Relaxed surfaces of Gd3Ni6Si2 (Im-3m)

Miller indices refer to the conventional cell with roughly a = 8.8 Å. A slab's termination, or an adsorbate's site, needn't be the most stable one. Unless it was free, the lattice is the bulk crystal's, which may come from another functional.

A (110) slab (24 Gd, 48 Ni and 16 Si atoms, net moment 1.6 μB), relaxed in r2SCAN with the first 30 atoms held:
88
Lattice="8.7634 0 0 -0.0304 12.4041 0 0 0 25.9927" pbc="T T F"
Gd 1.871 0.008 12.111
Ni 8.756 2.107 12.111
Si 2.183 3.101 12.111
Si 6.565 3.101 12.111
Ni 4.373 4.095 12.111
Gd 2.495 6.194 12.111
Gd 6.238 6.21 12.111
Ni 4.36 8.309 12.111
Si 2.168 9.303 12.111
Si 6.55 9.303 12.111
Ni -0.023 10.298 12.111
Gd 6.862 12.397 12.111
Gd 4.372 1.781 13.881
Gd -0.006 4.421 13.881
Gd 8.739 7.983 13.881
Gd 4.361 10.624 13.881
Ni 0 0 14.221
Ni 1.483 2.046 14.157
Ni 7.265 2.044 14.152
Ni 2.883 4.156 14.157
Ni 5.865 4.158 14.152
Ni 4.367 6.202 14.221
Ni 2.868 8.246 14.152
Ni 5.85 8.249 14.157
Ni 1.468 10.36 14.152
Ni 7.25 10.358 14.157
Si 2.191 0 15.207
Si 6.573 0 15.207
Si 2.176 6.202 15.207
Si 6.557 6.202 15.207
Gd 8.757 1.881 7.615
Gd 4.373 4.321 7.615
Gd 4.361 8.083 7.616
Gd -0.024 10.523 7.616
Ni 4.382 0 8.177
Ni 2.991 2.079 8.192
Ni 5.761 2.078 8.193
Ni 1.375 4.123 8.192
Ni 7.369 4.124 8.193
Ni -0.015 6.202 8.177
Ni 1.364 8.28 8.194
Ni 7.358 8.281 8.192
Ni 2.972 10.326 8.194
Ni 5.742 10.326 8.192
Si 2.174 -0.001 8.9
Si 6.589 0.001 8.9
Si 2.192 6.203 8.9
Si 6.541 6.201 8.9
Ni 0 0 9.838
Ni 4.366 6.202 9.838
Ni 1.406 2.049 10.033
Ni 7.345 2.044 10.036
Ni 2.961 4.153 10.033
Ni 5.785 4.158 10.036
Ni 2.948 8.247 10.036
Ni 5.772 8.251 10.033
Ni 1.388 10.359 10.036
Ni 7.328 10.355 10.033
Gd 4.372 1.784 10.406
Gd -0.005 4.418 10.406
Gd 8.738 7.984 10.407
Gd 4.362 10.622 10.407
Ni 2.826 2.009 16.236
Ni 5.921 2.012 16.232
Ni 1.541 4.193 16.236
Ni 7.209 4.19 16.232
Ni 1.531 8.212 16.232
Ni 7.193 8.212 16.236
Ni 2.805 10.394 16.232
Ni 5.906 10.394 16.236
Ni -0.014 6.204 16.334
Ni 4.35 12.402 16.334
Gd 8.753 1.775 16.559
Gd 4.377 4.427 16.559
Gd 4.36 7.958 16.576
Gd -0.024 10.648 16.576
Ni 4.374 2.128 18.068
Ni -0.008 4.074 18.068
Ni -0.018 8.332 18.063
Ni 4.354 10.274 18.063
Si 2.183 3.101 18.236
Si 6.565 3.101 18.237
Si 2.168 9.303 18.232
Si 6.55 9.303 18.234
Gd 6.193 0.003 18.385
Gd 1.848 6.206 18.381
Gd 6.936 6.199 18.385
Gd 2.488 12.4 18.381

A (100) slab (24 Gd, 48 Ni and 16 Si atoms, net moment 0.7 μB), relaxed in r2SCAN with the first 44 atoms held:
88
Lattice="8.7634 0 0 0.0152 8.7634 0 0 0 31.4239" pbc="T T F"
Gd 8.758 2.495 12.072
Ni 2.883 2.878 12.079
Ni 5.865 2.873 12.077
Ni 2.883 5.86 12.077
Ni 5.865 5.855 12.075
Gd 8.754 6.238 12.082
Gd 6.253 8.743 12.082
Gd 2.511 8.754 12.072
Ni 4.367 1.475 13.57
Ni 1.483 4.364 13.57
Ni 7.265 4.362 13.565
Ni 4.375 7.257 13.565
Gd 4.376 4.369 13.948
Si 2.176 2.172 14.268
Si 6.557 2.172 14.268
Si 2.183 6.554 14.268
Si 6.565 6.554 14.268
Gd 8.754 8.739 14.588
Ni 8.748 2.868 14.966
Ni 8.755 5.85 14.97
Ni 2.883 8.743 14.966
Ni 5.865 8.745 14.97
Ni 1.468 1.465 16.457
Ni 7.25 1.47 16.459
Gd 4.357 1.848 16.464
Gd 1.856 4.354 16.464
Gd 6.877 4.364 16.453
Gd 4.376 6.87 16.453
Ni 1.483 7.247 16.459
Ni 7.265 7.252 16.46
Ni 8.741 2.868 17.947
Ni 2.883 8.736 17.947
Ni 8.748 5.85 17.952
Ni 5.865 8.738 17.952
Gd 8.758 8.743 18.33
Si 2.168 2.164 18.65
Si 6.55 2.164 18.65
Si 2.176 6.546 18.65
Si 6.557 6.546 18.65
Gd 4.357 4.349 18.969
Ni 7.25 4.354 19.347
Ni 4.367 7.242 19.347
Ni 4.358 1.46 19.352
Ni 1.468 4.356 19.352
Gd 4.362 1.793 7.713
Gd 1.801 4.359 7.713
Gd 6.972 4.387 7.708
Gd 4.399 6.964 7.708
Ni 1.35 1.348 7.916
Ni 7.396 1.347 7.921
Ni 1.36 7.394 7.921
Ni 7.414 7.401 7.923
Ni 8.757 3.012 9.195
Ni 8.765 5.73 9.203
Ni 3.027 8.751 9.195
Ni 5.746 8.755 9.203
Gd 8.769 8.754 9.702
Si 6.522 2.221 9.837
Si 2.233 6.518 9.837
Si 6.537 6.526 9.845
Si 2.216 2.212 9.851
Gd 4.372 4.364 10.159
Ni 4.372 1.541 10.606
Ni 1.548 4.369 10.606
Ni 7.201 4.368 10.601
Ni 4.381 7.193 10.601
Gd 8.742 2.513 20.844
Ni 2.884 2.879 20.842
Ni 5.833 2.875 20.843
Ni 2.885 5.828 20.843
Ni 5.835 5.825 20.846
Gd 2.528 8.738 20.844
Gd 8.738 6.184 20.856
Gd 6.199 8.727 20.856
Ni 4.353 1.723 22.422
Ni 1.731 4.35 22.422
Ni 6.977 4.348 22.431
Ni 4.36 6.969 22.431
Si 2.099 2.096 23.001
Si 6.606 2.095 23
Gd 4.353 4.345 23.042
Si 2.107 6.602 23
Si 6.604 6.593 23.014
Ni 8.736 2.959 23.428
Ni 8.738 5.73 23.436
Ni 2.974 8.731 23.428
Ni 5.745 8.728 23.436
Gd 8.738 8.723 23.696
